Relaxed structures from a DFT study of I on S's site in free-standing monolayer 2H-MoS2

They can include metastable forms and reference structures, such as a clean host or a free molecule. Learned potentials proposed many of the starting structures, and made any amorphous part.

A slab (IMo36S71, charge -1), relaxed in HSE06:
108
Lattice="18.902 0 0 -9.451 16.3696 0 0 0 19" pbc="T T F"
S 3.191 1.79 7.47
S 6.319 1.809 7.492
S 9.462 1.814 7.51
S 12.614 1.814 7.541
S 7.888 4.546 7.498
S 11.039 4.545 7.521
S 1.569 4.594 7.472
S 4.734 4.552 7.483
S -3.144 7.255 7.546
S -0.009 7.266 7.527
S 3.15 7.295 7.492
S 6.306 7.286 7.498
S 9.459 7.28 7.512
S 12.609 7.272 7.529
S -4.726 10.004 7.53
S -1.578 9.999 7.526
S 1.571 10.009 7.512
S 4.727 10.015 7.511
S 7.88 10.016 7.521
S 11.027 10.012 7.529
S -6.315 12.748 7.545
S -3.155 12.731 7.525
S 0 12.731 7.518
S 3.155 12.74 7.525
S 6.303 12.745 7.541
S -4.737 15.456 7.526
S -1.571 15.453 7.512
S 1.585 15.46 7.525
S 15.79 1.824 7.629
S -1.576 4.485 7.611
S 14.192 4.536 7.556
S 9.449 12.751 7.556
S -7.93 15.491 7.61
S 4.745 15.471 7.563
S 7.9 15.491 7.629
S -0.04 1.796 7.676
Mo 1.647 2.766 8.946
Mo 4.744 2.725 9.028
Mo 7.881 2.726 9.047
Mo 3.157 5.473 9.028
Mo 6.307 5.46 9.035
Mo 4.726 8.189 9.047
Mo 3.163 0.016 9.083
Mo 6.307 -0.001 9.055
Mo 11.022 2.725 9.07
Mo 14.157 2.726 9.115
Mo 0.018 5.458 9.084
Mo 9.453 5.457 9.055
Mo 12.601 5.456 9.082
Mo 15.748 5.454 9.115
Mo -4.723 8.185 9.079
Mo -1.57 8.187 9.08
Mo 1.577 8.19 9.056
Mo 7.877 8.187 9.055
Mo 11.028 8.186 9.068
Mo -6.299 10.915 9.079
Mo -3.148 10.914 9.074
Mo 0 10.914 9.066
Mo 3.148 10.914 9.062
Mo 6.296 10.911 9.07
Mo 9.45 10.914 9.082
Mo -4.721 13.644 9.079
Mo -1.574 13.64 9.066
Mo 1.572 13.639 9.069
Mo 4.718 13.637 9.091
Mo 7.864 13.626 9.115
Mo 11.022 13.64 9.115
Mo 0 16.367 9.062
Mo 3.143 16.365 9.091
Mo 17.307 2.705 9.246
Mo 6.284 16.36 9.159
Mo 9.421 16.366 9.246
S 6.301 1.825 10.594
S 9.439 1.818 10.607
S 12.566 1.813 10.641
S 3.142 1.863 10.584
S 1.61 4.515 10.583
S 4.729 4.549 10.569
S 7.87 4.548 10.592
S 11.013 4.548 10.615
S -3.149 7.292 10.636
S 0.018 7.282 10.619
S 3.155 7.271 10.594
S 6.298 7.27 10.592
S 9.446 7.272 10.605
S 12.597 7.279 10.622
S -4.722 10.006 10.623
S -1.57 10.009 10.621
S 1.577 10.001 10.609
S 4.719 9.993 10.607
S 7.87 9.992 10.615
S 11.028 9.998 10.622
S -6.285 12.725 10.635
S -3.143 12.734 10.621
S -0.003 12.73 10.615
S 3.136 12.72 10.621
S 6.278 12.704 10.641
S -4.71 15.472 10.618
S -1.576 15.462 10.608
S 1.558 15.453 10.621
S 15.661 1.807 10.71
S -1.569 4.61 10.681
S 14.157 4.556 10.653
S 9.449 12.712 10.653
S -7.818 15.435 10.68
S 4.685 15.437 10.664
S 7.821 15.388 10.71
I -0.21 1.7 11.53

A slab (IMo36S71, charge -1), relaxed in HSE06:
108
Lattice="18.902 0 0 -9.451 16.3696 0 0 0 19" pbc="T T F"
S 6.288 1.817 7.508
S 9.444 1.813 7.486
S 12.593 1.809 7.482
S 15.737 1.808 7.488
S 4.716 4.541 7.517
S 7.868 4.543 7.488
S 11.023 4.542 7.475
S 14.18 4.541 7.479
S -1.556 4.563 7.499
S -3.143 7.284 7.476
S 0.009 7.258 7.512
S 3.144 7.264 7.508
S 6.294 7.27 7.489
S 9.447 7.273 7.474
S 12.603 7.275 7.469
S -4.72 10.007 7.473
S -1.57 10.002 7.485
S 1.572 9.997 7.494
S 4.718 9.999 7.487
S 7.87 10.003 7.476
S 11.027 10.005 7.47
S -6.289 12.734 7.477
S -3.149 12.736 7.486
S -0.003 12.73 7.488
S 3.144 12.728 7.488
S 6.289 12.728 7.483
S 9.448 12.737 7.481
S -7.852 15.467 7.5
S -4.735 15.475 7.513
S -1.582 15.46 7.494
S 1.569 15.455 7.488
S 4.724 15.458 7.497
S 7.86 15.451 7.488
S 0.017 1.827 7.636
S 3.116 1.838 7.578
S 1.575 4.507 7.578
Mo 7.879 2.726 9.04
Mo 11.021 2.725 9.027
Mo 14.161 2.72 9.031
Mo 17.258 2.748 9.033
Mo -3.155 5.473 9.024
Mo 6.305 5.458 9.044
Mo 9.452 5.456 9.024
Mo 12.598 5.456 9.018
Mo -4.725 8.188 9.019
Mo -1.576 8.189 9.038
Mo 4.726 8.187 9.04
Mo 7.876 8.185 9.025
Mo 11.027 8.185 9.016
Mo -6.297 10.911 9.02
Mo -3.149 10.913 9.028
Mo -0.002 10.913 9.037
Mo 3.146 10.912 9.037
Mo 6.296 10.909 9.028
Mo 9.45 10.91 9.019
Mo -7.864 13.628 9.025
Mo -4.722 13.638 9.039
Mo -1.575 13.639 9.037
Mo 1.57 13.638 9.036
Mo 4.716 13.634 9.036
Mo 7.861 13.632 9.032
Mo 9.434 16.299 9.033
Mo -0.003 16.365 9.037
Mo 3.14 16.364 9.036
Mo 3.161 0.002 9.089
Mo 4.739 2.732 9.076
Mo 0.007 5.464 9.089
Mo 3.161 5.466 9.076
Mo 1.574 8.19 9.053
Mo -3.146 16.365 9.053
Mo 6.29 16.363 9.059
Mo 1.601 2.742 9.192
S 6.326 1.814 10.603
S 9.456 1.817 10.582
S 12.59 1.817 10.58
S 15.722 1.813 10.6
S 7.888 4.55 10.582
S 11.029 4.549 10.569
S -1.613 4.561 10.594
S 4.749 4.56 10.615
S 14.17 4.551 10.566
S -3.161 7.283 10.576
S -0.008 7.299 10.608
S 3.159 7.298 10.603
S 6.31 7.283 10.582
S 9.456 7.277 10.567
S 12.6 7.276 10.563
S -4.728 10.001 10.569
S -1.581 10.007 10.582
S 1.572 10.013 10.591
S 4.727 10.007 10.582
S 7.879 10.003 10.57
S 11.027 10.001 10.564
S -6.298 12.718 10.577
S -3.149 12.724 10.582
S -0.002 12.73 10.585
S 3.144 12.729 10.585
S 6.293 12.722 10.581
S 9.452 12.723 10.568
S -7.881 15.42 10.595
S -4.708 15.441 10.609
S 7.857 15.437 10.601
S -1.568 15.452 10.591
S 1.57 15.456 10.585
S 4.708 15.45 10.589
S 3.222 1.807 10.657
S 1.601 4.615 10.657
I 0.138 1.901 11.531

A slab (IMo36S71, charge -2, net moment 1 μB), relaxed in HSE06:
108
Lattice="18.902 0 0 -9.451 16.3696 0 0 0 19" pbc="T T F"
S 9.451 1.813 7.546
S 7.874 4.544 7.541
S 11.028 4.544 7.54
S 6.296 7.274 7.543
S 9.451 7.274 7.537
S 12.606 7.275 7.541
S -4.721 10.004 7.546
S 4.722 10.004 7.548
S 7.875 10.009 7.543
S 11.027 10.008 7.542
S 3.148 1.813 7.591
S 6.297 1.813 7.557
S 12.604 1.812 7.555
S 15.752 1.811 7.585
S -1.567 4.549 7.586
S 1.568 4.545 7.592
S 4.717 4.541 7.56
S 14.186 4.541 7.558
S -3.145 7.277 7.554
S 0.001 7.262 7.574
S 3.146 7.276 7.556
S -1.571 10.003 7.554
S 1.572 10.002 7.555
S -6.297 12.738 7.557
S -3.152 12.735 7.555
S 0.001 12.73 7.554
S 3.152 12.735 7.556
S 6.297 12.737 7.557
S 9.451 12.74 7.559
S -7.873 15.467 7.595
S -4.736 15.465 7.574
S -1.577 15.459 7.555
S 1.576 15.458 7.554
S 4.736 15.463 7.573
S 7.874 15.466 7.595
S 0.002 1.816 7.712
Mo 9.451 -0.001 9.096
Mo 15.74 -0.001 9.144
Mo 4.739 2.726 9.112
Mo 7.881 2.727 9.091
Mo 11.022 2.727 9.09
Mo 14.165 2.724 9.109
Mo 17.263 2.762 9.149
Mo -3.152 5.47 9.108
Mo -0.001 5.466 9.144
Mo 3.155 5.469 9.112
Mo 6.304 5.457 9.09
Mo 9.451 5.455 9.082
Mo 12.598 5.457 9.088
Mo -4.726 8.187 9.09
Mo -1.576 8.19 9.106
Mo 1.577 8.189 9.107
Mo 4.726 8.187 9.092
Mo 7.876 8.184 9.083
Mo 11.027 8.185 9.082
Mo -6.297 10.91 9.091
Mo -3.149 10.913 9.096
Mo 0 10.913 9.099
Mo 3.149 10.913 9.097
Mo 6.298 10.91 9.092
Mo 9.452 10.911 9.091
Mo -7.869 13.627 9.113
Mo -4.72 13.639 9.107
Mo -1.573 13.64 9.099
Mo 1.574 13.641 9.099
Mo 4.721 13.638 9.107
Mo 7.869 13.627 9.114
Mo -6.289 16.367 9.146
Mo -3.146 16.364 9.107
Mo 3.146 16.364 9.106
Mo 1.637 2.76 9.16
Mo 9.45 16.302 9.164
S 6.319 1.819 10.647
S 9.452 1.819 10.637
S 12.585 1.819 10.646
S 7.882 4.55 10.631
S 11.021 4.55 10.63
S 4.741 4.555 10.647
S 14.163 4.554 10.643
S -3.16 7.29 10.647
S 3.161 7.291 10.649
S 6.305 7.277 10.631
S 9.452 7.273 10.625
S 12.598 7.277 10.63
S -4.726 10 10.637
S -1.575 10.01 10.646
S 1.575 10.01 10.646
S 4.727 10.001 10.638
S 7.877 9.998 10.631
S 11.026 9.998 10.631
S -6.29 12.716 10.648
S -3.146 12.727 10.646
S 0.001 12.73 10.644
S 3.146 12.728 10.646
S 6.291 12.715 10.65
S 9.452 12.712 10.65
S -1.567 15.458 10.646
S 1.567 15.458 10.646
S 3.206 1.824 10.689
S 15.701 1.825 10.686
S -1.603 4.586 10.683
S 1.603 4.589 10.687
S 0 7.297 10.663
S -7.852 15.411 10.687
S -4.704 15.447 10.666
S 4.706 15.448 10.665
S 7.851 15.413 10.688
I 0.01 1.809 11.463

A slab (IMo36S71, charge +1), relaxed in HSE06:
108
Lattice="18.902 0 0 -9.451 16.3696 0 0 0 19" pbc="T T F"
S 3.124 1.835 7.743
S 6.292 1.82 7.675
S 9.45 1.819 7.657
S 12.608 1.82 7.674
S 15.777 1.834 7.743
S -1.576 4.516 7.743
S 1.576 4.516 7.743
S 4.72 4.544 7.686
S 7.873 4.547 7.657
S 11.027 4.547 7.657
S 14.181 4.544 7.685
S -0.001 7.248 7.693
S -3.149 7.267 7.674
S 3.148 7.267 7.675
S 6.299 7.273 7.657
S 9.45 7.275 7.651
S 12.601 7.273 7.656
S -4.726 10.003 7.656
S -1.575 9.995 7.662
S 1.574 9.995 7.662
S 4.725 10.003 7.657
S 7.876 10.005 7.657
S 11.024 10.005 7.656
S -6.307 12.737 7.674
S -3.157 12.736 7.662
S -0.001 12.731 7.657
S 3.156 12.735 7.662
S 6.306 12.737 7.674
S 9.45 12.738 7.685
S -7.903 15.475 7.743
S -4.75 15.473 7.693
S -1.583 15.463 7.662
S 1.581 15.463 7.662
S 4.747 15.473 7.693
S 7.902 15.475 7.743
S 0 1.818 7.877
Mo 6.302 0.001 9.223
Mo 9.45 0 9.207
Mo 12.598 0.001 9.223
Mo 4.744 2.733 9.247
Mo 7.88 2.73 9.209
Mo 11.021 2.73 9.209
Mo 14.157 2.733 9.246
Mo 3.163 5.47 9.247
Mo 6.307 5.46 9.214
Mo 9.45 5.458 9.202
Mo 12.594 5.46 9.213
Mo 15.737 5.47 9.246
Mo -1.578 8.185 9.222
Mo 1.577 8.185 9.223
Mo 4.729 8.187 9.209
Mo 7.877 8.184 9.202
Mo 11.024 8.184 9.201
Mo 14.172 8.187 9.208
Mo -3.152 10.912 9.206
Mo -0.001 10.912 9.206
Mo 3.15 10.912 9.207
Mo 6.299 10.907 9.209
Mo 9.45 10.905 9.213
Mo 12.601 10.907 9.208
Mo -4.726 13.638 9.222
Mo -1.576 13.641 9.206
Mo 1.575 13.641 9.206
Mo 4.725 13.638 9.222
Mo 7.87 13.622 9.246
Mo 11.031 13.622 9.246
Mo 3.149 0 9.276
Mo 15.751 -0.001 9.276
Mo 1.619 2.753 9.347
Mo 17.282 2.753 9.346
Mo -0.001 5.455 9.276
Mo 9.45 16.318 9.346
S 9.451 7.275 10.749
S 3.233 1.816 10.833
S 6.331 1.817 10.774
S 9.45 1.818 10.756
S 12.57 1.817 10.774
S 15.668 1.815 10.832
S -1.615 4.619 10.832
S 1.614 4.62 10.833
S 4.755 4.564 10.785
S 7.886 4.551 10.756
S 11.016 4.551 10.756
S 14.146 4.564 10.784
S -3.166 7.302 10.773
S -0.001 7.303 10.787
S 3.164 7.303 10.774
S 6.309 7.282 10.756
S 12.592 7.282 10.755
S -4.726 10.003 10.755
S -1.577 10.012 10.759
S 1.575 10.012 10.759
S 4.724 10.003 10.756
S 7.874 9.993 10.756
S 11.027 9.993 10.755
S -6.285 12.705 10.773
S -3.144 12.726 10.759
S -0.001 12.731 10.753
S 3.142 12.726 10.759
S 6.284 12.705 10.774
S 9.45 12.697 10.784
S -7.833 15.389 10.832
S -4.702 15.445 10.787
S 4.7 15.445 10.787
S 7.831 15.389 10.832
S -1.568 15.455 10.759
S 1.566 15.455 10.759
I -0.001 1.818 11.349

A slab (IMo36S71, net moment 1 μB), relaxed in HSE06:
108
Lattice="18.902 0 0 -9.451 16.3696 0 0 0 19" pbc="T T F"
S 6.289 1.819 7.611
S 9.445 1.816 7.589
S 12.595 1.811 7.59
S 15.74 1.8 7.614
S 4.717 4.543 7.624
S 7.869 4.546 7.593
S 11.023 4.546 7.581
S 14.179 4.546 7.591
S -1.564 4.566 7.614
S -3.147 7.285 7.59
S 0.007 7.263 7.622
S 3.147 7.268 7.617
S 6.297 7.274 7.598
S 9.448 7.277 7.585
S 12.601 7.279 7.581
S -4.726 10.011 7.588
S -1.573 10.005 7.596
S 1.576 10.001 7.603
S 4.724 10.004 7.601
S 7.875 10.008 7.598
S 11.024 10.01 7.593
S -6.306 12.742 7.611
S -3.157 12.739 7.599
S -0.001 12.733 7.596
S 3.153 12.733 7.603
S 6.306 12.739 7.617
S 9.45 12.742 7.624
S -4.749 15.474 7.631
S -1.585 15.462 7.599
S 1.575 15.458 7.596
S 4.74 15.46 7.621
S 3.119 1.833 7.683
S 1.577 4.515 7.683
S -7.904 15.481 7.684
S 7.905 15.475 7.682
S 0.011 1.813 7.786
Mo 9.449 -0.001 9.141
Mo 12.594 -0.001 9.149
Mo 7.879 2.728 9.143
Mo 11.02 2.728 9.133
Mo 14.156 2.726 9.143
Mo -3.159 5.475 9.143
Mo 9.451 5.457 9.132
Mo 12.596 5.459 9.128
Mo -4.728 8.19 9.133
Mo -1.577 8.191 9.149
Mo 7.877 8.184 9.14
Mo 11.026 8.184 9.132
Mo -6.299 10.91 9.143
Mo -3.151 10.915 9.141
Mo -0.001 10.916 9.145
Mo 3.149 10.914 9.15
Mo -1.576 13.642 9.144
Mo 1.572 13.641 9.145
Mo 6.302 0 9.16
Mo 4.742 2.731 9.183
Mo 17.256 2.767 9.153
Mo 0.005 5.467 9.197
Mo 3.163 5.467 9.186
Mo 6.306 5.459 9.152
Mo 1.575 8.192 9.161
Mo 4.728 8.188 9.151
Mo 6.299 10.909 9.151
Mo 9.452 10.907 9.152
Mo -4.724 13.64 9.16
Mo 4.72 13.638 9.161
Mo 7.873 13.625 9.186
Mo 11.032 13.625 9.183
Mo -6.298 16.368 9.217
Mo 6.294 16.36 9.196
Mo 1.615 2.744 9.291
Mo 9.457 16.328 9.291
S 6.331 1.817 10.71
S 9.455 1.819 10.687
S 12.583 1.823 10.69
S 15.704 1.833 10.718
S 7.889 4.549 10.689
S 11.025 4.549 10.678
S -1.612 4.58 10.717
S 4.753 4.561 10.722
S 14.162 4.556 10.681
S -3.163 7.289 10.69
S -0.006 7.303 10.716
S 3.161 7.301 10.713
S 6.309 7.28 10.694
S 9.455 7.273 10.681
S 12.599 7.275 10.678
S -4.724 10 10.686
S -1.579 10.011 10.692
S 1.572 10.014 10.7
S 4.724 10.004 10.698
S 7.876 9.994 10.694
S 11.03 9.992 10.689
S -6.284 12.707 10.709
S -3.144 12.726 10.696
S -0.003 12.733 10.693
S 3.14 12.729 10.7
S 6.284 12.711 10.713
S 9.453 12.702 10.722
S -4.699 15.445 10.726
S -1.567 15.457 10.696
S 1.567 15.46 10.692
S 4.698 15.452 10.716
S 3.232 1.815 10.771
S 1.602 4.619 10.763
S -7.832 15.392 10.771
S 7.826 15.402 10.763
I 0.087 1.77 11.419

A slab (IMo36S71, charge -1, net moment 2 μB), relaxed in HSE06:
108
Lattice="18.902 0 0 -9.451 16.3696 0 0 0 19" pbc="T T F"
S 9.452 1.812 7.549
S 7.874 4.543 7.543
S 11.028 4.544 7.546
S 6.297 7.276 7.543
S 9.451 7.275 7.541
S 12.605 7.276 7.548
S 4.721 10.007 7.549
S 7.874 10.007 7.547
S 11.028 10.007 7.548
S 3.156 1.804 7.58
S 6.303 1.81 7.554
S 12.603 1.812 7.56
S 15.756 1.813 7.602
S -1.574 4.547 7.597
S 4.718 4.543 7.557
S 14.183 4.545 7.565
S 1.565 4.559 7.58
S -3.146 7.278 7.563
S -0.003 7.269 7.576
S 3.144 7.282 7.554
S -4.721 10.006 7.553
S -1.573 10.004 7.559
S 1.571 10.005 7.557
S -6.297 12.735 7.563
S -3.149 12.733 7.559
S 0 12.732 7.557
S 3.149 12.735 7.558
S 6.296 12.736 7.56
S 9.452 12.739 7.566
S -7.876 15.461 7.599
S -4.732 15.46 7.576
S -1.576 15.456 7.557
S 1.577 15.457 7.558
S 4.734 15.465 7.578
S 7.874 15.467 7.603
S -0.006 1.815 7.715
Mo 4.742 2.723 9.108
Mo 7.88 2.726 9.095
Mo 11.021 2.726 9.097
Mo 14.158 2.728 9.118
Mo 1.642 2.767 9.134
Mo -3.158 5.472 9.122
Mo -0.004 5.472 9.147
Mo 3.154 5.473 9.108
Mo 6.303 5.458 9.091
Mo 9.45 5.456 9.088
Mo 12.597 5.459 9.098
Mo -4.727 8.19 9.1
Mo -1.575 8.195 9.114
Mo 1.575 8.194 9.11
Mo 4.726 8.189 9.095
Mo 7.875 8.184 9.089
Mo 11.025 8.184 9.091
Mo -6.297 10.909 9.101
Mo -3.148 10.914 9.105
Mo 0 10.916 9.106
Mo 3.148 10.915 9.102
Mo 6.296 10.909 9.098
Mo 9.451 10.908 9.098
Mo -7.866 13.627 9.122
Mo -4.717 13.636 9.114
Mo -1.572 13.64 9.106
Mo 1.573 13.64 9.105
Mo 4.718 13.637 9.113
Mo 7.867 13.625 9.119
Mo -6.289 16.358 9.147
Mo -3.142 16.364 9.11
Mo 0 16.366 9.102
Mo 3.143 16.364 9.113
Mo 17.269 2.772 9.172
Mo 9.46 16.298 9.174
Mo 6.287 16.362 9.153
S 9.449 1.819 10.645
S 7.878 4.549 10.637
S 11.019 4.549 10.64
S 4.737 4.554 10.645
S 6.303 7.276 10.637
S 9.449 7.274 10.635
S 12.595 7.278 10.642
S -4.726 10.003 10.649
S 4.725 10.002 10.645
S 7.874 9.996 10.64
S 11.026 9.997 10.643
S 3.195 1.825 10.681
S 6.317 1.818 10.652
S 12.58 1.818 10.656
S 15.694 1.826 10.692
S -1.602 4.598 10.699
S 1.603 4.583 10.681
S 14.158 4.556 10.657
S -3.159 7.294 10.659
S 0.001 7.301 10.671
S 3.158 7.29 10.652
S -1.575 10.013 10.657
S 1.576 10.011 10.654
S -6.289 12.714 10.659
S -3.142 12.727 10.657
S 0 12.732 10.654
S 3.143 12.726 10.655
S 6.289 12.714 10.657
S 9.45 12.711 10.658
S -7.844 15.411 10.7
S -4.702 15.448 10.671
S 4.702 15.446 10.674
S 7.852 15.406 10.693
S -1.568 15.457 10.654
S 1.567 15.457 10.655
I -0.038 1.795 11.459

A slab (IMo36S71, charge +1), relaxed in rev-vdW-DF2:
108
Lattice="19.0201 0 0 -9.5101 16.4719 0 0 0 19" pbc="T T F"
S 9.509 1.831 7.634
S 12.688 1.832 7.649
S 7.923 4.576 7.635
S 11.096 4.576 7.633
S 6.339 7.319 7.634
S 9.509 7.321 7.627
S 12.68 7.32 7.633
S -4.756 10.067 7.634
S -1.585 10.059 7.64
S 1.585 10.058 7.64
S 4.756 10.065 7.634
S 7.927 10.068 7.634
S 11.094 10.068 7.634
S -3.178 12.816 7.642
S -0.001 12.812 7.635
S 3.177 12.815 7.639
S -1.593 15.56 7.642
S 1.591 15.56 7.639
S 3.144 1.845 7.722
S 6.331 1.833 7.654
S 15.877 1.846 7.718
S -1.585 4.546 7.718
S 1.585 4.545 7.721
S 4.75 4.572 7.663
S 14.269 4.574 7.66
S -3.168 7.314 7.65
S 0 7.294 7.671
S 3.168 7.312 7.652
S -6.346 12.818 7.653
S 6.347 12.817 7.651
S 9.511 12.818 7.662
S -7.95 15.573 7.722
S -4.779 15.571 7.674
S 4.779 15.57 7.669
S 7.953 15.573 7.72
S 0 1.831 7.854
Mo 6.342 0.002 9.223
Mo 9.51 0.001 9.204
Mo 12.679 0.002 9.219
Mo 7.93 2.748 9.208
Mo 11.09 2.748 9.205
Mo 4.774 2.753 9.247
Mo 14.246 2.752 9.241
Mo 3.185 5.503 9.245
Mo 6.347 5.495 9.212
Mo 9.51 5.493 9.198
Mo 12.672 5.495 9.209
Mo 15.835 5.504 9.242
Mo -1.588 8.237 9.22
Mo 1.588 8.237 9.221
Mo 4.76 8.239 9.206
Mo 7.927 8.235 9.199
Mo 11.093 8.235 9.198
Mo 14.26 8.239 9.205
Mo -3.171 10.981 9.205
Mo 0 10.981 9.204
Mo 3.171 10.981 9.204
Mo 6.34 10.975 9.206
Mo 9.51 10.973 9.211
Mo 12.68 10.976 9.207
Mo -4.756 13.724 9.223
Mo -1.585 13.727 9.206
Mo 1.586 13.726 9.204
Mo 4.756 13.724 9.219
Mo 7.922 13.708 9.244
Mo 11.099 13.707 9.245
Mo 3.169 0.001 9.277
Mo 15.851 0.001 9.272
Mo 1.627 2.77 9.345
Mo 17.392 2.771 9.342
Mo 0 5.49 9.273
Mo 9.51 16.424 9.345
S 6.372 1.831 10.794
S 9.511 1.83 10.774
S 12.649 1.83 10.789
S 15.766 1.828 10.847
S -1.626 4.65 10.848
S 1.624 4.649 10.85
S 4.786 4.594 10.804
S 7.936 4.58 10.774
S 11.085 4.58 10.772
S 14.234 4.593 10.799
S -3.186 7.348 10.79
S 0 7.349 10.805
S 3.185 7.348 10.792
S 6.349 7.328 10.774
S 9.51 7.321 10.767
S 12.671 7.328 10.772
S -4.755 10.065 10.774
S -1.586 10.075 10.777
S 1.586 10.075 10.777
S 4.756 10.066 10.773
S 7.923 10.055 10.773
S 11.096 10.055 10.773
S -6.325 12.784 10.793
S -3.163 12.806 10.778
S 0.001 12.811 10.772
S 3.164 12.807 10.776
S 6.324 12.785 10.79
S 9.509 12.776 10.803
S -4.731 15.543 10.808
S 4.732 15.543 10.803
S 7.881 15.486 10.849
S -1.576 15.553 10.778
S 1.578 15.553 10.776
S 3.252 1.83 10.853
S -7.882 15.486 10.851
I -0.002 1.832 11.373

A slab (IMo36S71, net moment 1 μB), relaxed in rev-vdW-DF2:
108
Lattice="19.0201 0 0 -9.5101 16.4719 0 0 0 19" pbc="T T F"
S 3.17 1.827 7.615
S 6.342 1.826 7.584
S 9.514 1.827 7.58
S 12.69 1.829 7.601
S 1.582 4.576 7.616
S 4.754 4.575 7.585
S 7.928 4.575 7.573
S 11.101 4.574 7.582
S 14.274 4.568 7.612
S -3.165 7.311 7.602
S -0.004 7.3 7.612
S 3.167 7.325 7.583
S 6.341 7.324 7.573
S 9.513 7.322 7.575
S 12.684 7.318 7.586
S -4.754 10.067 7.588
S -1.585 10.061 7.591
S 1.582 10.064 7.586
S 4.755 10.071 7.58
S 7.926 10.072 7.582
S 11.095 10.071 7.586
S -6.346 12.821 7.603
S -3.175 12.814 7.591
S 0 12.811 7.586
S 3.175 12.817 7.59
S 6.344 12.821 7.601
S 9.508 12.823 7.612
S -4.775 15.564 7.612
S -1.588 15.556 7.586
S 1.592 15.558 7.59
S 4.775 15.568 7.621
S 15.876 1.839 7.665
S -1.584 4.541 7.665
S -7.955 15.575 7.666
S 7.945 15.575 7.666
S -0.012 1.823 7.78
Mo 7.93 2.746 9.145
Mo 6.346 5.494 9.142
Mo 9.511 5.491 9.142
Mo 4.758 8.24 9.145
Mo 7.926 8.236 9.142
Mo 11.095 8.236 9.148
Mo 3.172 0.006 9.205
Mo 6.344 0 9.16
Mo 9.51 -0.001 9.152
Mo 12.676 -0.001 9.171
Mo 4.773 2.747 9.161
Mo 11.091 2.746 9.154
Mo 14.249 2.745 9.193
Mo 1.647 2.78 9.19
Mo 0.005 5.489 9.205
Mo 3.181 5.505 9.16
Mo 12.675 5.492 9.16
Mo 15.839 5.499 9.191
Mo -4.757 8.238 9.157
Mo -1.584 8.239 9.169
Mo 1.587 8.239 9.16
Mo -6.339 10.979 9.157
Mo -3.169 10.982 9.157
Mo 0 10.982 9.155
Mo 3.169 10.982 9.151
Mo 6.338 10.977 9.153
Mo 9.509 10.976 9.16
Mo -4.752 13.725 9.169
Mo -1.584 13.726 9.155
Mo 1.584 13.726 9.155
Mo 4.752 13.724 9.171
Mo 7.917 13.713 9.193
Mo 11.097 13.713 9.191
Mo 6.335 16.469 9.225
Mo 17.387 2.752 9.292
Mo 9.492 16.427 9.293
S 6.359 1.833 10.724
S 9.506 1.831 10.718
S 12.65 1.828 10.74
S 4.775 4.587 10.72
S 7.928 4.579 10.71
S 11.084 4.578 10.719
S 14.24 4.589 10.749
S -3.179 7.344 10.739
S 0.006 7.34 10.744
S 3.182 7.336 10.724
S 6.345 7.322 10.71
S 9.508 7.32 10.711
S 12.673 7.326 10.722
S -4.755 10.066 10.724
S -1.583 10.074 10.729
S 1.587 10.071 10.723
S 4.753 10.062 10.717
S 7.922 10.055 10.719
S 11.095 10.058 10.722
S -6.325 12.792 10.739
S -3.162 12.809 10.729
S 0 12.811 10.722
S 3.161 12.804 10.726
S 6.323 12.786 10.74
S 9.509 12.783 10.749
S -4.735 15.553 10.744
S -1.58 15.556 10.723
S 1.574 15.553 10.726
S 3.222 1.847 10.76
S 15.769 1.821 10.804
S -1.614 4.64 10.788
S 1.626 4.612 10.759
S -7.884 15.5 10.788
S 4.727 15.541 10.757
S 7.877 15.491 10.804
I -0.059 1.796 11.427
